Relaxed structures: P-3m1 MgI2(0001) on Fd-3m Si(111)

7 cells of MgI2(0001) on 9 of Si(111), with [41-50] along [10-1]; the film is strained by +4.8% and +4.8% in the plane and −2.7% along its normal. The learned potential PET-MAD placed the film on the substrate, for up to three pairs of terminations. DFT then relaxed up to 6 Å on each side of the interface, with the rest of the substrate held and the rest of the film rigid, and the same atoms of each slab alone.

The interface (9 H, 42 I, 21 Mg and 144 Si atoms), relaxed in r2SCAN+rVV10:
216
Lattice="11.5209 0 0 -5.7604 9.9774 0 0 0 57.6" pbc="T T F"
H 0.012 0.006 6.761
H 3.852 0.006 6.761
H 7.692 0.006 6.761
H -1.909 3.332 6.761
H 1.932 3.332 6.761
H 5.772 3.332 6.761
H -3.829 6.657 6.761
H 0.012 6.657 6.761
H 3.852 6.657 6.761
Si 0.009 0.004 8.255
Si 3.849 0.004 8.255
Si 7.689 0.004 8.255
Si -1.911 3.33 8.255
Si 1.929 3.33 8.255
Si 5.769 3.33 8.255
Si -3.832 6.656 8.255
Si 0.009 6.656 8.255
Si 3.849 6.656 8.255
Si 1.928 1.111 9.011
Si 5.768 1.111 9.011
Si 9.608 1.111 9.011
Si 0.008 4.437 9.011
Si 3.848 4.437 9.011
Si 7.688 4.437 9.011
Si -1.912 7.763 9.011
Si 1.928 7.763 9.011
Si 5.768 7.763 9.011
Si 1.929 1.112 11.36
Si 5.77 1.112 11.36
Si 9.61 1.112 11.36
Si 0.009 4.438 11.36
Si 3.85 4.438 11.36
Si 7.69 4.438 11.36
Si -1.911 7.764 11.36
Si 1.929 7.764 11.36
Si 5.77 7.764 11.36
Si 0.01 2.22 12.139
Si 3.85 2.22 12.139
Si 7.69 2.22 12.139
Si -1.91 5.546 12.139
Si 1.93 5.546 12.139
Si 5.77 5.546 12.139
Si -3.831 8.872 12.139
Si 0.01 8.872 12.139
Si 3.85 8.872 12.139
Si 0 2.217 14.486
Si 3.84 2.217 14.486
Si 7.681 2.217 14.486
Si -1.92 5.543 14.486
Si 1.92 5.543 14.486
Si 5.76 5.543 14.486
Si -3.84 8.869 14.486
Si 0 8.869 14.486
Si 3.84 8.869 14.486
Si 0 0 15.27
Si 3.84 0 15.27
Si 7.681 0 15.27
Si -1.92 3.326 15.27
Si 1.92 3.326 15.27
Si 5.76 3.326 15.27
Si -3.84 6.652 15.27
Si 0 6.652 15.27
Si 3.84 6.652 15.27
Si 0 0 17.622
Si 3.84 0 17.622
Si 7.681 0 17.622
Si -1.92 3.326 17.622
Si 1.92 3.326 17.622
Si 5.76 3.326 17.622
Si -3.84 6.652 17.622
Si 0 6.652 17.622
Si 3.84 6.652 17.622
Si 1.92 1.109 18.406
Si 5.76 1.109 18.406
Si 9.601 1.109 18.406
Si 0 4.434 18.406
Si 3.84 4.434 18.406
Si 7.681 4.434 18.406
Si -1.92 7.76 18.406
Si 1.92 7.76 18.406
Si 5.76 7.76 18.406
Si 1.92 1.109 20.758
Si 5.76 1.109 20.758
Si 9.601 1.109 20.758
Si 0 4.434 20.758
Si 3.84 4.434 20.758
Si 7.681 4.434 20.758
Si -1.92 7.76 20.758
Si 1.92 7.76 20.758
Si 5.76 7.76 20.758
Si 0 2.217 21.541
Si 3.84 2.217 21.541
Si 7.681 2.217 21.541
Si -1.92 5.543 21.541
Si 1.92 5.543 21.541
Si 5.76 5.543 21.541
Si -3.84 8.869 21.541
Si 0 8.869 21.541
Si 3.84 8.869 21.541
Si 0 2.217 23.893
Si 3.84 2.217 23.893
Si 7.681 2.217 23.893
Si -1.92 5.543 23.893
Si 1.92 5.543 23.893
Si 5.76 5.543 23.893
Si -3.84 8.869 23.893
Si 0 8.869 23.893
Si 3.84 8.869 23.893
Si 0 0 24.677
Si 3.84 0 24.677
Si 7.681 0 24.677
Si -1.92 3.326 24.677
Si 1.92 3.326 24.677
Si 5.76 3.326 24.677
Si -3.84 6.652 24.677
Si 0 6.652 24.677
Si 3.84 6.652 24.677
Si 1.932 3.333 27.039
Si 5.759 3.322 27.038
Si 9.589 3.333 27.037
Si -3.836 6.656 27.039
Si 0.003 6.663 27.041
Si 3.839 6.651 27.04
Si -1.908 9.971 27.042
Si 1.914 9.966 27.038
Si 5.765 9.967 27.038
Si 1.924 1.111 27.802
Si 5.767 1.117 27.835
Si 9.6 1.109 27.793
Si -0.002 4.436 27.797
Si 3.845 4.438 27.831
Si 7.671 4.439 27.825
Si -1.926 7.755 27.844
Si 1.93 7.754 27.845
Si 5.758 7.757 27.824
Si 5.744 1.006 30.215
Si 1.951 1.102 30.187
Si 9.567 1.106 30.18
Si 0 4.474 30.184
Si 3.947 4.492 30.2
Si 7.556 4.527 30.192
Si 5.747 7.644 30.193
Si -1.831 7.836 30.229
Si 1.806 7.822 30.227
Si 7.629 2.261 30.648
Si -0.003 2.225 30.661
Si -1.961 5.578 30.678
Si 1.96 5.569 30.705
Si -3.861 8.835 30.708
Si 3.825 8.836 30.688
Si 3.869 2.246 30.763
Si 5.743 5.56 31.279
Si -0.007 8.888 31.271
I 7.418 0.943 34.162
I 0.003 2.354 34.161
I 4.085 3.766 34.215
I 8.269 5.2 34.195
I 0.835 6.609 34.193
I 4.944 8.082 34.188
I -2.478 9.498 34.183
Mg 9.871 0.445 35.793
Mg 2.49 1.88 35.815
Mg 6.595 3.307 35.786
Mg -0.82 4.75 35.814
Mg 3.291 6.149 35.8
Mg -4.107 7.598 35.786
Mg 0.004 9.009 35.754
I 4.968 1.401 37.392
I 9.067 2.825 37.39
I 1.635 4.246 37.412
I 5.771 5.688 37.384
I -1.644 7.131 37.393
I 2.466 8.53 37.384
I -4.938 9.974 37.396
I 7.413 0.937 40.876
I 0.007 2.362 40.876
I 4.122 3.787 40.876
I 8.236 5.213 40.876
I 0.83 6.638 40.876
I 4.945 8.063 40.876
I -2.461 9.489 40.876
Mg 9.882 0.462 42.476
Mg 2.476 1.887 42.476
Mg 6.59 3.313 42.476
Mg -0.816 4.738 42.476
Mg 3.299 6.164 42.476
Mg -4.108 7.589 42.476
Mg 0.007 9.014 42.476
I 4.944 1.411 44.076
I 9.058 2.836 44.076
I 1.652 4.262 44.076
I 5.767 5.687 44.076
I -1.64 7.112 44.076
I 2.475 8.538 44.076
I -4.931 9.963 44.076
I 7.413 0.929 47.577
I 0.007 2.354 47.577
I 4.122 3.78 47.577
I 8.236 5.205 47.577
I 0.83 6.63 47.577
I 4.944 8.056 47.577
I -2.462 9.481 47.577
Mg 9.883 0.454 49.175
Mg 2.477 1.879 49.175
Mg 6.591 3.304 49.175
Mg -0.815 4.73 49.175
Mg 3.3 6.155 49.175
Mg -4.107 7.58 49.175
Mg 0.008 9.006 49.175
I 4.943 1.405 50.767
I 9.058 2.83 50.767
I 1.652 4.255 50.767
I 5.766 5.681 50.767
I -1.64 7.106 50.767
I 2.475 8.532 50.767
I -4.932 9.957 50.767

The strained slab of P-3m1 MgI2(0001) alone (42 I and 21 Mg atoms), relaxed in r2SCAN+rVV10:
63
Lattice="11.5209 0 0 -5.7604 9.9774 0 0 0 30.24" pbc="T T F"
I 7.409 0.986 6.829
I 0.003 2.411 6.829
I 4.117 3.837 6.829
I 8.232 5.262 6.829
I 0.826 6.687 6.829
I 4.94 8.113 6.829
I -2.466 9.538 6.829
Mg 9.88 0.512 8.418
Mg 2.474 1.937 8.418
Mg 6.588 3.363 8.418
Mg -0.818 4.788 8.418
Mg 3.297 6.213 8.418
Mg -4.11 7.638 8.418
Mg 0.005 9.064 8.418
I 0.827 0.035 10.015
I 4.942 1.461 10.015
I 9.056 2.886 10.015
I 1.65 4.311 10.015
I 5.765 5.737 10.015
I -1.642 7.162 10.015
I 2.473 8.588 10.015
I 7.41 0.985 13.521
I 0.004 2.41 13.521
I 4.119 3.835 13.521
I 8.233 5.261 13.521
I 0.827 6.686 13.521
I 4.942 8.111 13.521
I -2.465 9.537 13.521
Mg 9.879 0.51 15.121
Mg 2.473 1.935 15.121
Mg 6.587 3.361 15.121
Mg -0.819 4.786 15.121
Mg 3.296 6.212 15.121
Mg -4.111 7.637 15.121
Mg 0.004 9.062 15.121
I 0.826 0.034 16.72
I 4.94 1.459 16.72
I 9.055 2.884 16.72
I 1.649 4.31 16.72
I 5.763 5.735 16.72
I -1.643 7.16 16.72
I 2.472 8.586 16.72
I 7.41 0.977 20.221
I 0.004 2.402 20.221
I 4.118 3.828 20.221
I 8.233 5.253 20.221
I 0.827 6.678 20.221
I 4.941 8.104 20.221
I -2.465 9.529 20.221
Mg 9.88 0.502 21.82
Mg 2.474 1.927 21.82
Mg 6.588 3.352 21.82
Mg -0.818 4.778 21.82
Mg 3.297 6.203 21.82
Mg -4.11 7.628 21.82
Mg 0.005 9.054 21.82
I 0.826 0.028 23.411
I 4.94 1.453 23.411
I 9.055 2.878 23.411
I 1.649 4.303 23.411
I 5.763 5.729 23.411
I -1.643 7.154 23.411
I 2.472 8.58 23.411
